Relaxed crystal structures

SrCr2O4 (Pmmn), relaxed in r2SCAN:
{"group": "Pmmn", "origin": 2, "cell": {"a": 11.653, "b": 5.857, "c": 5.119}, "sites": [["Sr", "2a", 0.25, 0.25, 0.0444], ["Sr", "2b", 0.25, 0.75, 0.6382], ["Cr", "4d", 0, 0, 0.5], ["Cr", "4f", 0.5066, 0.25, -0.0035], ["O", "4f", 0.4149, 0.25, 0.3273], ["O", "4f", 0.5916, 0.25, 0.6662], ["O", "8g", 0.594, 0.5029, 0.1665]]}

SrBiRuO6 (P312), relaxed in r2SCAN:
{"group": "P312", "cell": {"a": 5.401, "c": 5.325}, "sites": [["Sr", "1a", 0, 0, 0], ["Ru", "1d", "1/3", "2/3", 0.5], ["Bi", "1f", "2/3", "1/3", 0.5], ["O", "6l", 0.36, -0.0244, 0.2916]]}

Sr7Bi8Ru6O42 (P3), relaxed in r2SCAN:
{"group": "P3", "cell": {"a": 14.352, "c": 5.332}, "sites": [["Sr", "1c", "2/3", "1/3", 0], ["Sr", "3d", 0.8066, 0.7576, 0.0014], ["Sr", "3d", 0.0958, 0.6173, 0.0027], ["Bi", "1a", 0, 0, 0.5007], ["Bi", "1b", "1/3", "2/3", 0.5092], ["Bi", "3d", 0.1948, 0.2437, 0.5017], ["Bi", "3d", 0.9042, 0.3803, 0.4994], ["Ru", "3d", 0.2873, 0.8573, 0.5063], ["Ru", "3d", 0.7131, 0.1433, 0.4977], ["O", "3d", 0.0606, 0.1401, 0.2794], ["O", "3d", 0.8968, 0.0308, 0.7225], ["O", "3d", 0.3376, 0.9843, 0.2947], ["O", "3d", 0.1596, 0.7765, 0.2997], ["O", "3d", 0.3651, 0.8059, 0.3023], ["O", "3d", 0.1937, 0.8888, 0.7097], ["O", "3d", 0.256, 0.7345, 0.7192], ["O", "3d", 0.4109, 0.9518, 0.7137], ["O", "3d", 0.7671, 0.2709, 0.2874], ["O", "3d", 0.5847, 0.0671, 0.2891], ["O", "3d", 0.7884, 0.0895, 0.2925], ["O", "3d", 0.6223, 0.178, 0.7034], ["O", "3d", 0.6764, 0.0179, 0.7053], ["O", "3d", 0.8373, 0.2342, 0.7062]]}

Sr2Bi3RuO12 (C2), relaxed in r2SCAN:
{"group": "C2", "cell": {"a": 10.695, "b": 19.023, "c": 5.482, "beta": 90.03}, "sites": [["Sr", "4c", 0.2498, 0.331, -0.0026], ["Sr", "4c", 0.2473, 0.0806, 0.4956], ["Ru", "2a", 0, -0.0006, 0], ["Ru", "2b", 0, 0.2444, 0.5], ["Bi", "2a", 0, 0.1643, 0], ["Bi", "2a", 0, 0.4956, 0], ["Bi", "2a", 0, 0.6637, 0], ["Bi", "2b", 0, 0.4083, 0.5], ["Bi", "2b", 0, 0.7502, 0.5], ["Bi", "2b", 0, 0.9193, 0.5], ["O", "4c", 0.8967, 0.0756, 0.8734], ["O", "4c", 0.8979, 0.9294, 0.8313], ["O", "4c", 0.8976, 0.9945, 0.2932], ["O", "4c", 0.8986, 0.3212, 0.3668], ["O", "4c", 0.897, 0.1757, 0.3318], ["O", "4c", 0.8962, 0.2392, 0.792], ["O", "4c", 0.8907, 0.5798, 0.8687], ["O", "4c", 0.8894, 0.4212, 0.8145], ["O", "4c", 0.8892, 0.4836, 0.3145], ["O", "4c", 0.8881, 0.8342, 0.3773], ["O", "4c", 0.8903, 0.6745, 0.3156], ["O", "4c", 0.891, 0.7391, 0.8165]]}

Sr2Bi3RuO12 (C2), relaxed in r2SCAN:
{"group": "C2", "cell": {"a": 12.023, "b": 28.53, "c": 5.483, "beta": 117.18}, "sites": [["Sr", "4c", 0.2455, 0.219, 0.2426], ["Sr", "4c", 0.2536, 0.5522, 0.2568], ["Sr", "4c", 0.2505, 0.8858, 0.2528], ["Ru", "2a", 0, -0.0014, 0], ["Ru", "2b", 0, 0.1633, 0.5], ["Ru", "2a", 0, 0.3277, 0], ["Bi", "2a", 0, 0.1087, 0], ["Bi", "2b", 0, 0.2737, 0.5], ["Bi", "2a", 0, 0.437, 0], ["Bi", "2b", 0, 0.4951, 0.5], ["Bi", "2b", 0, 0.607, 0.5], ["Bi", "2a", 0, 0.6635, 0], ["Bi", "2a", 0, 0.775, 0], ["Bi", "2b", 0, 0.8323, 0.5], ["Bi", "2b", 0, 0.945, 0.5], ["O", "4c", 0.8967, 0.0495, 0.7705], ["O", "4c", 0.8978, 0.9519, 0.7292], ["O", "4c", 0.8978, 0.9952, 0.191], ["O", "4c", 0.8973, 0.2144, 0.2703], ["O", "4c", 0.8972, 0.1168, 0.2292], ["O", "4c", 0.8973, 0.1593, 0.6907], ["O", "4c", 0.8988, 0.3788, 0.7655], ["O", "4c", 0.8971, 0.2818, 0.7283], ["O", "4c", 0.8962, 0.3239, 0.1882], ["O", "4c", 0.8908, 0.5512, 0.2589], ["O", "4c", 0.8894, 0.4455, 0.2037], ["O", "4c", 0.889, 0.4871, 0.7033], ["O", "4c", 0.8901, 0.7193, 0.7589], ["O", "4c", 0.8902, 0.6135, 0.7055], ["O", "4c", 0.8902, 0.657, 0.2059], ["O", "4c", 0.8881, 0.8884, 0.2654], ["O", "4c", 0.8901, 0.782, 0.2057], ["O", "4c", 0.8911, 0.8252, 0.7075]]}

SrBiRuO6 (P312), relaxed in HSE06:
{"group": "P312", "cell": {"a": 5.365, "c": 5.359}, "sites": [["Sr", "1a", 0, 0, 0], ["Ru", "1d", "1/3", "2/3", 0.5], ["Bi", "1f", "2/3", "1/3", 0.5], ["O", "6l", 0.3626, -0.0222, 0.2948]]}

Bi2MnO6 (P312), relaxed in r2SCAN:
{"group": "P312", "cell": {"a": 5.268, "c": 4.963}, "sites": [["Bi", "1a", 0, 0, 0], ["Mn", "1d", "1/3", "2/3", 0.5], ["Bi", "1f", "2/3", "1/3", 0.5], ["O", "6l", 0.3523, -0.028, 0.2795]]}

SrFeO2 (Cmcm), relaxed in r2SCAN:
{"group": "Cmcm", "cell": {"a": 3.632, "b": 16.56, "c": 3.966}, "sites": [["Sr", "4c", 0, 0.3307, 0.25], ["Fe", "4c", 0, 0.0634, 0.25], ["O", "4c", 0, 0.1803, 0.25], ["O", "4c", 0, 0.9427, 0.25]]}

SrCrO2 (Cmcm), relaxed in r2SCAN:
{"group": "Cmcm", "cell": {"a": 3.531, "b": 16.807, "c": 3.93}, "sites": [["Sr", "4c", 0, 0.328, 0.25], ["Cr", "4c", 0, 0.0612, 0.25], ["O", "4c", 0, 0.1797, 0.25], ["O", "4c", 0, 0.9427, 0.25]]}

Sr2Bi3RuO12 (C2/m), relaxed in r2SCAN:
{"group": "C2/m", "cell": {"a": 10.707, "b": 19.049, "c": 5.47, "beta": 89.97}, "sites": [["Sr", "4e", 0.25, 0.25, 0], ["Sr", "4i", 0.2463, 0, 0.4933], ["Ru", "4g", 0, 0.0798, 0], ["Bi", "4h", 0, 0.1604, 0.5], ["Bi", "4h", 0, 0.3297, 0.5], ["Bi", "4g", 0, 0.4163, 0], ["O", "4i", 0.9067, 0, 0.8733], ["O", "4i", 0.8899, 0.5, 0.8699], ["O", "8j", 0.896, 0.1485, 0.8293], ["O", "8j", 0.8961, 0.0861, 0.2921], ["O", "8j", 0.8894, 0.2458, 0.375], ["O", "8j", 0.8912, 0.3408, 0.8167], ["O", "8j", 0.8903, 0.4054, 0.3166]]}

Sr2Bi3RuO12 (P-1), relaxed in r2SCAN:
{"group": "P-1", "cell": {"a": 11.352, "b": 7.787, "c": 5.752, "alpha": 90.22, "beta": 90.29, "gamma": 89.89}, "sites": [["Sr", "2i", 0.4642, 0.2581, 0.0406], ["Sr", "2i", 0.041, 0.7469, 0.5395], ["Ru", "2i", 0.3646, 0.5005, 0.544], ["Bi", "2i", 0.1471, 0.4963, 0.0412], ["Bi", "2i", 0.6411, 0.003, 0.4519], ["Bi", "2i", 0.8574, 0.9972, 0.9526], ["O", "2i", 0.2983, 0.4394, 0.8463], ["O", "2i", 0.226, 0.5601, 0.3731], ["O", "2i", 0.7024, 0.9386, 0.1191], ["O", "2i", 0.796, 0.062, 0.6199], ["O", "2i", 0.5218, 0.4628, 0.7047], ["O", "2i", 0.9819, 0.5392, 0.2277], ["O", "2i", 0.4766, 0.9658, 0.2675], ["O", "2i", 0.0223, 0.0395, 0.7717], ["O", "2i", 0.6236, 0.2626, 0.3467], ["O", "2i", 0.8702, 0.7494, 0.8248], ["O", "2i", 0.3581, 0.2608, 0.4412], ["O", "2i", 0.1511, 0.7507, 0.9277]]}
